Relaxed point defects in NaTe12Ga3Mg6Li2 (P1)

Each is one defect in a periodic cell, named by the atoms that it adds and removes. Nearby atoms may have rearranged, and its site needn't be the most stable one. Unless it was free, the lattice is the bulk crystal's, which may come from another functional.

Te in place of one Li atom (Ga9Li5Mg18Na3Te37, charge -3), relaxed in r2SCAN+rVV10:
72
Lattice="-0.0427 -13.2042 0.082 -11.4828 6.5652 -0.0212 3.8392 -6.4973 -14.986" pbc="T T T"
Na 1.316 -10.595 -14.948
Te -7.553 -0.007 -13.254
Te 0.054 -12.997 -13.16
Te -3.938 -11.038 -13.155
Te -3.659 -6.528 -13.193
Te -7.727 -4.399 -12.995
Te -0.141 -4.408 -13.028
Te -7.842 -8.634 -12.85
Te -3.918 -2.029 -12.706
Te -0.037 -8.608 -12.589
Mg 2.451 -17.642 -12.061
Mg -5.091 -8.705 -12.105
Mg -1.181 -15.193 -11.909
Ga -5.274 -12.952 -11.946
Ga 2.375 -12.961 -11.918
Mg -1.425 -11.005 -11.869
Mg -5.129 -4.516 -11.933
Mg 2.725 -8.645 -11.759
Ga -1.412 -6.399 -11.838
Mg -3.873 -1.943 -9.72
Mg -7.772 -8.779 -9.584
Mg -0.005 -8.703 -9.555
Te -5.072 -8.275 -9.451
Te -9.006 1.979 -9.454
Te 2.126 -13.099 -9.356
Te -5.415 0.319 -9.426
Te -1.24 -14.991 -9.177
Te -1.637 -6.492 -9.237
Te -5.035 -4.361 -9.173
Te -1.472 -10.97 -9.132
Te -8.812 -1.969 -9.057
Mg -0.136 -4.24 -8.709
Mg -7.734 -4.459 -8.606
Mg -4.171 -10.565 -8.304
Te -6.849 -8.946 -6.606
Mg -8.582 2.119 -6.608
Li -1.175 -2.06 -6.464
Li -5.165 -0.303 -6.497
Mg -1.091 -11.114 -6.337
Mg -4.852 -4.847 -6.334
Li -8.836 -2.47 -6.293
Li -1.267 -6.537 -6.109
Te 0.215 -4.31 -5.871
Te -7.536 -4.762 -5.768
Te -3.717 -2.419 -5.751
Te -3.71 -11.417 -5.718
Te 0.366 -13.299 -5.627
Te 0.108 -8.762 -5.622
Te -7.662 -0.245 -5.55
Te -3.769 -7.144 -5.397
Li -8.496 -7.234 -5.098
Te -7.618 -9.762 -3.99
Mg -4.898 -10.622 -3.416
Ga -3.775 -2.196 -3.182
Ga -0.033 -12.896 -3.109
Mg 0.179 -4.24 -3.098
Ga -0.011 -8.802 -3.034
Mg -7.621 -4.417 -3.041
Ga -7.741 -0.097 -2.966
Ga -3.616 -6.692 -2.879
Te -1.396 -10.872 -2.106
Te -1.308 -1.946 -2.112
Te -5.173 -0.102 -2.128
Te -1.108 -6.532 -1.966
Te -4.895 -4.375 -2.008
Te -9.004 -2.236 -1.972
Te -9.192 -6.42 -1.892
Te -9.01 1.731 -1.54
Te -4.327 -8.773 -1.4
Ga -7.417 -8.557 -1.297
Na -10.507 -4.293 -0.051
Na -6.229 2.086 -0.103

Te in place of one Li atom (Ga9Li5Mg18Na3Te37, charge +2, atomic moments summing to 0.6 μB), loosely relaxed in r2SCAN+rVV10:
72
Lattice="-0.0427 -13.2042 0.082 -11.4828 6.5652 -0.0212 3.8392 -6.4973 -14.986" pbc="T T T"
Na 1.13 -10.683 -14.781
Na -2.623 -4.002 -14.822
Na -6.272 -10.778 -14.748
Te -3.759 -6.521 -13.236
Te -7.649 0.019 -13.215
Te -0.007 -13.168 -13.149
Te -7.838 -4.419 -13.012
Te -0.159 -4.413 -12.952
Te -7.862 -8.678 -12.715
Te -3.966 -2.037 -12.685
Te -3.987 -11.005 -12.636
Te -0.168 -8.681 -12.562
Mg -5.24 -4.515 -11.997
Ga 2.327 -12.996 -11.949
Mg -5.163 -8.492 -11.897
Ga -1.502 -6.408 -11.894
Mg 2.395 -17.695 -11.836
Ga -5.444 -13.095 -11.831
Mg -1.297 -11.162 -11.755
Mg 2.607 -8.655 -11.769
Mg -1.239 -15.255 -11.747
Mg -4.014 -2.147 -9.788
Mg -7.85 -8.635 -9.711
Mg -4.171 -10.799 -9.624
Mg -0.176 -8.655 -9.602
Te 1.974 -13.02 -9.348
Te -1.807 -6.453 -9.294
Te -5.637 0.09 -9.276
Te -5.196 -8.335 -9.154
Te -5.28 -4.477 -9.226
Te -8.955 2.164 -9.187
Te -1.367 -1.928 -9.063
Te -9.013 -1.796 -9.063
Te -1.49 -11.046 -8.954
Mg -0.152 -4.368 -8.574
Mg -7.967 -4.277 -8.646
Te -3.279 -13.282 -6.788
Li -5.308 -8.907 -6.525
Li -9.001 -6.758 -6.534
Mg -5.074 -4.711 -6.475
Li -1.256 -6.772 -6.416
Mg -8.696 1.853 -6.353
Li -0.936 -2.257 -6.265
Li -8.524 -2.061 -6.305
Mg -1.073 -10.766 -6.145
Te -7.678 -4.556 -5.77
Te 0.113 -4.602 -5.713
Te -7.759 -8.875 -5.573
Te 0.393 -8.628 -5.487
Te -3.748 -6.903 -5.53
Te -6.977 -0.076 -5.498
Te 0.034 -13.158 -5.367
Te -3.757 -10.89 -5.379
Te -3.557 -2.463 -5.427
Ga -7.601 -8.863 -3.029
Ga -3.688 -6.661 -2.976
Mg -7.67 -4.423 -3.031
Mg 0.053 -4.436 -2.971
Ga -7.45 -0.023 -3.005
Ga 0.148 -8.737 -2.939
Ga 0.135 -13.136 -2.799
Ga -3.674 -2.155 -2.814
Mg -3.748 -11.106 -2.587
Te -4.897 -4.424 -2.021
Te -8.69 2.163 -1.982
Te -5.153 -8.697 -1.873
Te -8.873 -2.082 -1.871
Te -0.989 -10.916 -1.771
Te -8.88 -6.762 -1.82
Te -1.281 -6.724 -1.814
Te -1.193 -2.067 -1.841
Te -5.06 -0.207 -1.679

Te in place of one Li atom (Ga9Li5Mg18Na3Te37, charge -2, atomic moments summing to 0.6 μB), relaxed in r2SCAN+rVV10:
72
Lattice="-0.0427 -13.2042 0.082 -11.4828 6.5652 -0.0212 3.8392 -6.4973 -14.986" pbc="T T T"
Na 1.309 -10.58 -14.869
Te -7.546 -0.012 -13.276
Te -3.668 -6.553 -13.181
Te 0.06 -13.004 -13.149
Te -3.925 -11.027 -13.121
Te -7.722 -4.392 -12.975
Te -0.154 -4.408 -13.022
Te -7.84 -8.624 -12.828
Te -3.908 -2.034 -12.751
Te -0.026 -8.614 -12.573
Mg 2.447 -17.647 -12.102
Mg -5.097 -8.71 -12.065
Ga -5.27 -12.964 -11.962
Mg -1.184 -15.192 -11.894
Ga 2.369 -12.94 -11.898
Mg -1.409 -11.013 -11.85
Mg -5.116 -4.515 -11.936
Ga -1.414 -6.414 -11.847
Mg 2.738 -8.628 -11.746
Mg -3.871 -1.936 -9.74
Mg -7.792 -8.787 -9.65
Mg 0.009 -8.694 -9.55
Te -9.046 1.978 -9.494
Te -5.088 -8.283 -9.403
Te -5.418 0.318 -9.44
Te 2.142 -13.096 -9.337
Te -1.245 -14.977 -9.163
Te -1.656 -6.507 -9.249
Te -5.027 -4.352 -9.177
Te -1.422 -10.978 -9.112
Te -8.802 -1.946 -9.042
Mg -0.175 -4.244 -8.729
Mg -7.727 -4.438 -8.623
Mg -4.114 -10.6 -8.346
Te -6.824 -8.981 -6.658
Mg -8.624 2.089 -6.707
Li -1.164 -2.055 -6.459
Li -5.173 -0.278 -6.497
Mg -4.84 -4.82 -6.351
Mg -1.07 -11.147 -6.316
Li -8.835 -2.46 -6.289
Li -1.272 -6.566 -6.179
Te 0.196 -4.332 -5.875
Te -7.521 -4.744 -5.764
Te -3.699 -11.392 -5.718
Te -3.713 -2.388 -5.742
Te 0.103 -8.779 -5.611
Te 0.389 -13.319 -5.532
Te -7.673 -0.228 -5.533
Te -3.78 -7.133 -5.4
Li -8.446 -7.225 -5.188
Te -7.62 -9.84 -4.098
Mg -4.867 -10.65 -3.397
Ga -3.764 -2.152 -3.186
Mg -7.56 -4.366 -3.055
Mg 0.124 -4.312 -3.107
Ga -0.013 -13.001 -3.015
Ga 0.012 -8.837 -3.036
Ga -7.73 -0.076 -2.951
Ga -3.626 -6.6 -2.915
Te -1.304 -1.99 -2.065
Te -5.168 -0.067 -2.092
Te -1.31 -10.911 -2.025
Te -4.857 -4.324 -1.984
Te -8.994 -2.222 -1.953
Te -1.145 -6.613 -1.911
Te -9.084 -6.407 -1.821
Ga -7.527 -8.655 -1.653
Te -9.031 1.777 -1.519
Te -4.681 -8.603 -1.412
Na -10.43 -4.25 0.036
Na -6.272 2.094 -0.029

Te in place of one Mg atom (Ga9Li6Mg17Na3Te37, charge +4), relaxed in r2SCAN+rVV10:
72
Lattice="-0.0427 -13.2042 0.082 -11.4828 6.5652 -0.0212 3.8392 -6.4973 -14.986" pbc="T T T"
Na -2.486 -4.17 -14.951
Na -6.795 -10.566 -14.922
Na 1.091 -10.611 -14.865
Te 0.089 -13.23 -13.267
Te -3.562 -6.645 -13.256
Te -7.717 -4.519 -13.244
Te -7.538 0.124 -13.181
Te 0.069 -4.473 -13.086
Te -3.913 -2.211 -12.64
Te -7.692 -8.673 -12.49
Te 0.002 -8.757 -12.447
Ga 2.393 -12.978 -12.056
Mg 2.803 -8.733 -12.102
Mg -5.198 -4.684 -12.112
Te -3.928 -11.158 -11.987
Ga -1.286 -6.399 -11.96
Mg -1.101 -15.363 -11.866
Mg -4.968 -8.514 -11.823
Ga -5.419 -13.352 -11.729
Mg -1.109 -11.289 -11.729
Mg 2.475 -17.681 -11.637
Mg -3.753 -2.61 -9.734
Mg 0.066 -8.638 -9.548
Mg -7.625 -8.498 -9.544
Te 2.013 -12.898 -9.414
Te -1.335 -6.343 -9.34
Te -8.325 -1.844 -9.323
Te -5.142 -5.057 -9.236
Te -1.262 -15.059 -9.144
Te -5.744 -0.558 -9.148
Te -4.769 -8.012 -9.042
Te -8.582 2.239 -9.007
Te -0.958 -11.232 -8.891
Te -3.794 -10.956 -8.87
Mg -7.729 -4.434 -8.526
Mg 0.158 -4.142 -8.527
Li -9.018 -6.763 -6.468
Li -1.412 -6.604 -6.476
Li -8.904 -2.194 -6.459
Li -1.408 -2.207 -6.471
Li -5.126 -8.745 -6.246
Mg -5.144 -4.524 -6.13
Li -5.284 -0.024 -6.084
Mg -8.951 2.233 -6.125
Te -3.877 -11.052 -5.887
Te 0.029 -8.681 -5.754
Te -7.831 -4.501 -5.752
Te -0.15 -4.417 -5.715
Te -3.891 -2.173 -5.682
Te 0.042 -13.46 -5.483
Mg -1.172 -11.08 -5.49
Te -7.61 -8.737 -5.471
Te -7.78 -0.088 -5.463
Te -3.782 -6.702 -5.397
Ga 0.056 -8.586 -3.165
Ga -3.835 -2.174 -3.11
Mg -4.025 -10.889 -2.974
Mg -7.775 -4.379 -2.978
Mg -0.071 -4.324 -2.953
Ga 0.066 -13.269 -2.945
Ga -7.685 -8.717 -2.908
Ga -3.79 -6.515 -2.864
Ga -7.678 0.068 -2.926
Te -1.202 -10.898 -2.29
Te -5.168 -0.061 -1.996
Te -5.04 -4.298 -1.949
Te -9.072 -2.05 -1.908
Te -1.428 -2.005 -1.903
Te -8.82 2.296 -1.902
Te -5.227 -8.598 -1.811
Te -9.038 -6.664 -1.756
Te -1.321 -6.686 -1.834

Te in place of one Mg atom (Ga9Li6Mg17Na3Te37, charge +2), loosely relaxed in r2SCAN+rVV10:
72
Lattice="-0.0427 -13.2042 0.082 -11.4828 6.5652 -0.0212 3.8392 -6.4973 -14.986" pbc="T T T"
Na -6.369 -10.782 -14.78
Na 1.153 -10.484 -14.719
Na -2.567 -3.946 -14.741
Te 0.039 -13.031 -13.201
Te -3.771 -6.494 -13.177
Te -7.567 0.039 -13.21
Te -7.774 -4.289 -12.959
Te -3.94 -10.95 -12.898
Te -7.715 -8.53 -12.785
Te -0.217 -4.293 -12.802
Te -3.968 -1.958 -12.65
Te -0.042 -8.571 -12.528
Mg 2.48 -17.543 -12.142
Ga 2.371 -12.903 -12.004
Ga -5.328 -12.915 -11.851
Ga -1.514 -6.448 -11.884
Mg -5.189 -4.45 -11.883
Mg -1.3 -14.99 -11.767
Mg -1.353 -11.026 -11.822
Mg -5.004 -8.596 -11.797
Mg 2.733 -8.538 -11.621
Mg -7.784 -8.573 -9.821
Mg -0.262 -4.149 -9.701
Mg -3.931 -1.928 -9.666
Mg -0.059 -8.622 -9.58
Te -9.042 2.26 -9.485
Te 2.097 -12.929 -9.406
Te -1.748 -6.422 -9.266
Te -5.58 0.267 -9.319
Te -1.355 -10.975 -9.063
Te -5.181 -8.308 -9.075
Te -5.092 -4.346 -9.131
Te -1.312 -14.895 -9.019
Te -8.914 -1.777 -8.894
Mg -4.053 -10.75 -8.6
Mg -7.786 -4.275 -8.629
Li -9.33 -6.898 -6.664
Li -0.922 -6.999 -6.628
Li -1.339 -2.509 -6.466
Li -4.949 -0.012 -6.536
Mg -1.264 -11.167 -6.25
Li -5.046 -8.571 -6.319
Mg -4.958 -4.651 -6.344
Te -8.73 1.878 -6.349
Li -8.677 -2.474 -6.177
Te -3.932 -10.932 -5.667
Te -7.617 -4.981 -5.728
Te -3.893 -2.251 -5.567
Te 0.261 -9.035 -5.454
Te -7.721 -8.801 -5.484
Te 0.077 -4.738 -5.545
Te -0.174 -13.52 -5.413
Te -3.33 -6.641 -5.44
Te -7.332 -0.29 -5.207
Mg -7.643 -4.547 -2.991
Ga -3.754 -2.282 -3.007
Ga 0.039 -13.278 -2.889
Mg -3.838 -11.098 -2.929
Ga 0.061 -8.886 -2.913
Ga -3.627 -6.617 -2.89
Ga -7.632 -8.863 -2.848
Mg 0.053 -4.56 -2.737
Ga -7.459 -0.107 -2.619
Te -5.132 -8.715 -1.9
Te -4.916 -4.46 -1.914
Te -1.3 -2.177 -1.893
Te -1.113 -11.075 -1.828
Te -8.996 -6.823 -1.788
Te -8.924 -2.23 -1.819
Te -8.689 2.147 -1.824
Te -1.258 -6.873 -1.656
Te -4.972 -0.206 -1.697

Te in place of one Mg atom (Ga9Li6Mg17Na3Te37, charge +3, atomic moments summing to 0.6 μB), loosely relaxed in r2SCAN+rVV10:
72
Lattice="-0.0427 -13.2042 0.082 -11.4828 6.5652 -0.0212 3.8392 -6.4973 -14.986" pbc="T T T"
Na -6.735 -10.674 -14.895
Na 1.152 -10.664 -14.881
Na -2.474 -4.168 -14.934
Te 0.105 -13.217 -13.25
Te -3.606 -6.59 -13.241
Te -7.723 -4.475 -13.166
Te 0.083 -4.498 -13.077
Te -7.492 0.075 -13.116
Te -3.849 -2.166 -12.674
Te -0.047 -8.76 -12.572
Te -7.7 -8.693 -12.527
Mg -5.179 -4.59 -12.063
Ga 2.417 -12.991 -12.036
Te -3.915 -11.109 -12.013
Mg 2.738 -8.721 -11.954
Ga -1.306 -6.422 -11.969
Mg -1.062 -15.372 -11.875
Mg -4.99 -8.477 -11.815
Ga -5.357 -13.341 -11.664
Mg -1.101 -11.261 -11.736
Mg 2.502 -17.712 -11.635
Mg -3.645 -2.555 -9.739
Mg 0.113 -8.683 -9.636
Mg -7.622 -8.531 -9.561
Te 2.069 -12.929 -9.405
Te -1.381 -6.42 -9.354
Te -1.116 -15.129 -9.155
Te -5.141 -4.9 -9.217
Te -8.615 -1.798 -9.22
Te -5.499 -0.522 -9.136
Te -3.835 -10.939 -8.958
Te -4.813 -8.015 -9.041
Te -8.534 2.194 -9.007
Te -0.981 -11.225 -8.894
Mg -7.779 -4.319 -8.587
Mg 0.189 -4.265 -8.558
Li -9.02 -6.744 -6.481
Li -1.433 -6.609 -6.471
Li -8.962 -2.205 -6.459
Li -1.39 -2.207 -6.499
Li -5.174 -8.706 -6.281
Mg -5.138 -4.473 -6.234
Li -5.294 -0.028 -6.19
Mg -8.936 2.184 -6.149
Te -3.916 -11.021 -5.903
Te -7.815 -4.493 -5.766
Te 0.009 -8.656 -5.662
Te -0.14 -4.424 -5.726
Te -3.873 -2.148 -5.655
Te 0.023 -13.426 -5.492
Mg -1.204 -11.049 -5.509
Te -7.656 -8.752 -5.466
Te -3.821 -6.666 -5.409
Te -7.768 -0.127 -5.437
Ga 0.028 -8.629 -3.09
Ga -3.834 -2.185 -3.089
Ga 0.045 -13.258 -2.951
Mg -4.052 -10.917 -3
Mg -7.78 -4.372 -3.01
Mg -0.067 -4.351 -2.968
Ga -7.697 -8.738 -2.908
Ga -3.808 -6.512 -2.877
Ga -7.679 0.053 -2.908
Te -1.24 -10.925 -2.216
Te -5.169 -0.075 -1.966
Te -5.051 -4.306 -1.935
Te -9.079 -2.065 -1.869
Te -1.411 -2.025 -1.914
Te -8.829 2.284 -1.888
Te -5.234 -8.611 -1.826
Te -9.043 -6.666 -1.781
Te -1.347 -6.683 -1.821

Te in place of one Mg atom (Ga9Li6Mg17Na3Te37, charge +1, atomic moments summing to 0.6 μB), loosely relaxed in r2SCAN+rVV10:
72
Lattice="-0.0427 -13.2042 0.082 -11.4828 6.5652 -0.0212 3.8392 -6.4973 -14.986" pbc="T T T"
Na -6.397 -10.772 -14.768
Na 1.164 -10.599 -14.755
Na -2.583 -4.125 -14.808
Te 0.051 -13.071 -13.16
Te -3.789 -6.576 -13.174
Te -7.554 -0.017 -13.241
Te -7.761 -4.391 -12.989
Te -3.932 -11.041 -12.898
Te -0.184 -4.404 -12.877
Te -7.75 -8.63 -12.745
Te -3.96 -2.062 -12.709
Te -0.093 -8.657 -12.559
Mg 2.479 -17.661 -12.028
Ga 2.386 -12.977 -11.962
Mg -1.276 -15.13 -11.863
Ga -5.317 -13.024 -11.873
Ga -1.517 -6.494 -11.897
Mg -5.188 -4.523 -11.885
Mg -1.368 -11.098 -11.763
Mg -5.026 -8.69 -11.808
Mg 2.689 -8.626 -11.744
Mg -7.784 -8.773 -9.757
Mg -3.864 -2.045 -9.716
Mg -0.042 -8.665 -9.574
Mg -0.143 -4.24 -9.648
Te 2.187 -13.051 -9.358
Te -8.956 2.036 -9.411
Te -1.719 -6.479 -9.279
Te -5.497 0.144 -9.345
Te -1.24 -14.968 -9.13
Te -5.151 -8.425 -9.096
Te -5.043 -4.446 -9.133
Te -1.287 -11.041 -8.997
Te -8.867 -1.857 -9.036
Mg -7.738 -4.318 -8.658
Mg -4.011 -10.856 -8.608
Li -9.226 -6.603 -6.557
Li -1.075 -6.652 -6.493
Li -1.082 -2.185 -6.535
Li -5.011 -0.242 -6.498
Li -5.131 -8.718 -6.353
Li -8.995 -2.45 -6.364
Mg -4.922 -4.57 -6.311
Mg -1.401 -11.014 -6.166
Te -8.672 2.087 -5.95
Te -4.095 -11.085 -5.667
Te -7.59 -4.642 -5.705
Te -3.59 -2.296 -5.578
Te 0.041 -8.812 -5.453
Te -3.558 -6.757 -5.452
Te 0.047 -4.411 -5.528
Te -7.662 -8.475 -5.421
Te -7.462 -0.513 -5.363
Te -0.073 -13.242 -5.347
Mg -7.677 -4.438 -2.959
Ga -3.692 -2.236 -3.016
Mg -3.877 -11.029 -2.925
Ga 0.032 -8.79 -2.897
Ga -3.68 -6.585 -2.903
Ga 0.048 -13.169 -2.808
Ga -7.6 -8.738 -2.842
Mg 0.049 -4.425 -2.755
Ga -7.478 -0.122 -2.82
Te -8.651 2.183 -1.963
Te -4.919 -4.388 -1.932
Te -1.161 -10.966 -1.804
Te -5.128 -8.665 -1.818
Te -8.982 -2.147 -1.797
Te -1.287 -2.065 -1.805
Te -5.019 -0.185 -1.797
Te -8.978 -6.713 -1.725
Te -1.287 -6.748 -1.697

Na in place of one Te atom (Ga9Li6Mg18Na4Te35, charge +1), relaxed in r2SCAN+rVV10:
72
Lattice="-0.0427 -13.2042 0.082 -11.4828 6.5652 -0.0212 3.8392 -6.4973 -14.986" pbc="T T T"
Na -2.457 -4.225 -14.943
Na 1.191 -10.567 -14.784
Na -6.273 -10.77 -14.746
Te 0.143 -13.098 -13.112
Te -3.643 -6.533 -13.096
Te -7.495 0.04 -13.118
Te -0.009 -4.474 -13.001
Te -7.693 -4.429 -12.959
Te -3.835 -2.038 -12.689
Te -7.663 -8.692 -12.591
Te -3.843 -11.016 -12.549
Te -0.046 -8.695 -12.439
Mg -1.081 -15.29 -11.857
Ga 2.472 -13.019 -11.896
Mg -5.098 -4.464 -11.901
Mg 2.5 -17.67 -11.785
Mg 2.731 -8.664 -11.766
Ga -1.348 -6.4 -11.808
Ga -5.282 -13.111 -11.741
Mg -4.969 -8.519 -11.687
Mg -1.156 -11.187 -11.565
Mg -3.661 -2.087 -9.726
Mg -7.662 -8.765 -9.577
Mg -3.85 -10.818 -9.494
Mg 0.001 -8.658 -9.437
Te 2.193 -13.126 -9.29
Te -1.608 -6.433 -9.207
Te -5.291 0.088 -9.181
Te -1.073 -15.006 -9.146
Te -5.037 -4.389 -9.116
Te -8.805 2.023 -9.134
Te -8.768 -1.897 -9.049
Te -5.027 -8.431 -8.927
Te -1.218 -11.03 -8.771
Mg -7.762 -4.414 -8.688
Mg -0.022 -4.251 -8.61
Li -6.356 -1.885 -7.248
Li -1.279 -1.907 -6.469
Li -8.916 -6.748 -6.289
Li -1.134 -6.492 -6.255
Mg -4.844 -4.524 -6.298
Li -9.172 -2.368 -6.325
Mg -8.875 2.261 -6.314
Li -4.653 -9.091 -6.173
Na -5.034 0.884 -5.85
Mg -1.892 -10.944 -5.839
Te -7.547 -4.436 -5.784
Te -0.04 -4.148 -5.704
Te -3.863 -1.995 -5.735
Te -7.856 -0.147 -5.554
Te -0.016 -13 -5.472
Te -7.307 -8.848 -5.546
Te -0.146 -8.803 -5.469
Te -3.65 -6.747 -5.42
Mg -3.701 -10.726 -3.308
Ga -3.799 -2.091 -3.143
Ga -7.558 -8.768 -2.979
Mg -7.695 -4.363 -3.032
Mg -0.015 -4.326 -2.959
Ga -7.622 0.033 -3.008
Ga 0.024 -13.081 -2.933
Ga 0.009 -8.737 -2.92
Ga -3.715 -6.503 -2.878
Te -5.083 0.079 -2.148
Te -4.95 -4.252 -1.99
Te -1.375 -1.976 -1.975
Te -8.742 2.273 -1.967
Te -8.967 -6.694 -1.911
Te -8.982 -2.05 -1.886
Te -1.122 -10.911 -1.779
Te -5.114 -8.611 -1.834
Te -1.28 -6.625 -1.754

Na in place of one Te atom (Ga9Li6Mg18Na4Te35, charge +3), relaxed in r2SCAN+rVV10:
72
Lattice="-0.0427 -13.2042 0.082 -11.4828 6.5652 -0.0212 3.8392 -6.4973 -14.986" pbc="T T T"
Na -6.055 -10.784 -14.897
Na -2.803 -3.816 -14.933
Na 1.214 -10.879 -14.753
Mg 2.405 -17.572 -13.433
Te -7.473 -0.083 -13.382
Te -3.67 -6.425 -13.163
Te -0.252 -4.322 -13.227
Te 0.135 -13.293 -12.99
Te -3.739 -11.095 -13.017
Te -7.704 -4.567 -12.911
Te -0.087 -8.719 -12.66
Te -7.576 -8.829 -12.463
Te -3.921 -2.006 -12.542
Ga -5.298 -12.919 -11.951
Mg -4.698 -8.702 -11.976
Ga -1.319 -6.396 -12.022
Mg 2.693 -8.703 -11.936
Ga 2.465 -13.137 -11.834
Mg -1.246 -11.209 -11.767
Mg -5.13 -4.479 -11.798
Mg -1.181 -15.356 -11.575
Mg -0.014 -8.785 -9.708
Mg -7.066 -8.478 -9.676
Mg -4.095 -1.788 -9.655
Te -0.86 -6.144 -9.438
Te -5.731 0.511 -9.434
Te 2.297 -13.423 -9.188
Te -4.431 -8.271 -9.249
Te -8.79 -2.086 -9.202
Te -1.063 -11.222 -9.001
Te -5.037 -4.342 -8.987
Te -1.454 -1.951 -8.946
Mg -3.782 -10.869 -8.621
Mg -7.797 -4.542 -8.471
Na 2.053 -5.735 -8.371
Mg -2.37 -4.342 -7.775
Li -1.268 -6.969 -6.646
Li -5.008 -0.087 -6.571
Li -5.053 -8.642 -6.526
Li -9.037 -2.177 -6.411
Li -9.227 -6.621 -6.307
Li -0.905 -2.182 -6.275
Mg -1.33 -11.084 -6.177
Mg -5.257 -4.257 -6.063
Te -0.004 -4.649 -5.854
Te -7.643 -8.667 -5.789
Te -4.005 -10.968 -5.726
Te -3.725 -6.493 -5.684
Te -7.518 -0.135 -5.654
Te -7.883 -4.436 -5.62
Te -3.579 -2.151 -5.627
Te -0.002 -8.862 -5.385
Mg -8.847 2.213 -5.223
Te -0.076 -13.222 -5.125
Ga -7.517 -8.643 -3.198
Ga -3.689 -6.508 -3.085
Mg -0.169 -4.418 -3.091
Ga -7.485 -0.065 -3.074
Mg -3.854 -11.014 -2.974
Ga -3.734 -2.173 -3.037
Mg -7.695 -4.409 -2.886
Ga 0.054 -8.749 -2.844
Ga 0.063 -13.22 -2.601
Te -8.742 2.264 -2.282
Te -5.119 -8.592 -2.05
Te -4.915 -4.367 -1.991
Te -5.095 -0.127 -1.903
Te -8.879 -6.799 -1.754
Te -1.346 -6.689 -1.818
Te -1.347 -2.136 -1.793
Te -8.947 -2.01 -1.84
Te -1.147 -10.931 -1.637

Na in place of one Te atom (Ga9Li6Mg18Na4Te35, charge -1), relaxed in r2SCAN+rVV10:
72
Lattice="-0.0427 -13.2042 0.082 -11.4828 6.5652 -0.0212 3.8392 -6.4973 -14.986" pbc="T T T"
Na -6.572 -10.762 -14.875
Te 0.118 -13.162 -13.153
Te -7.488 0.042 -13.157
Te -3.657 -6.575 -13.061
Te -7.716 -4.48 -13.096
Te -3.874 -11.045 -12.98
Te 0.017 -4.487 -13.001
Te -3.798 -2.067 -13.017
Te -7.709 -8.742 -12.559
Te -0.04 -8.689 -12.617
Mg -5.106 -4.339 -12.053
Ga -5.127 -13.168 -11.978
Mg -1.23 -15.333 -11.872
Ga 2.446 -13.026 -11.941
Mg 2.773 -8.706 -11.882
Mg -1.318 -11.162 -11.839
Mg -4.948 -8.75 -11.785
Ga -1.325 -6.403 -11.838
Mg 2.532 -17.756 -11.656
Mg -7.569 -8.668 -9.562
Mg 0.095 -8.669 -9.514
Te -5.181 0.039 -9.455
Te 2.313 -13.008 -9.335
Te -4.988 -4.526 -9.311
Te -1.017 -15.051 -9.17
Te -1.439 -6.411 -9.248
Te -8.714 -1.792 -9.179
Te -1.137 -11.06 -9.089
Te -4.882 -8.426 -9.068
Te -8.632 2.118 -9
Mg -3.647 -2.174 -8.786
Mg -7.654 -4.25 -8.666
Mg -3.853 -10.913 -8.594
Mg 0.143 -4.231 -8.552
Li -9.037 -6.766 -6.453
Mg -5.008 -4.787 -6.46
Li -1.184 -2.244 -6.451
Li -5.405 -0.403 -6.544
Li -5.304 -9.048 -6.427
Li -8.862 -2.182 -6.355
Mg -1.28 -11.143 -6.266
Li -1.405 -6.742 -6.313
Mg -8.782 1.887 -6.062
Te -3.753 -2.45 -5.931
Te -3.993 -11.372 -5.752
Te -7.665 -4.578 -5.833
Te -0.026 -4.559 -5.723
Te -7.75 -8.857 -5.463
Te 0.026 -8.839 -5.544
Te 0.011 -13.335 -5.439
Te -3.846 -7.037 -5.262
Te -7.557 -0.27 -5.045
Mg -3.538 -9.651 -3.695
Ga -4.265 -1.461 -3.311
Mg -7.812 -4.288 -3.065
Mg -0.121 -4.112 -2.986
Ga -0.119 -13.11 -2.89
Ga -7.847 -8.716 -2.885
Ga -0.015 -8.743 -2.948
Ga -3.91 -6.445 -2.719
Ga -7.236 0.067 -2.378
Te -5.067 -4.155 -2.13
Te -1.414 -10.82 -2.015
Te -1.538 -1.88 -1.999
Te -1.359 -6.563 -1.859
Te -9.102 -6.536 -1.885
Te -5.327 -8.58 -1.774
Te -9.163 -2.129 -1.768
Te -9.009 2.444 -1.84
Na -5.888 -1.795 -0.202
Na -6.407 2.22 -0.082
Na -2.594 -4.187 0.003
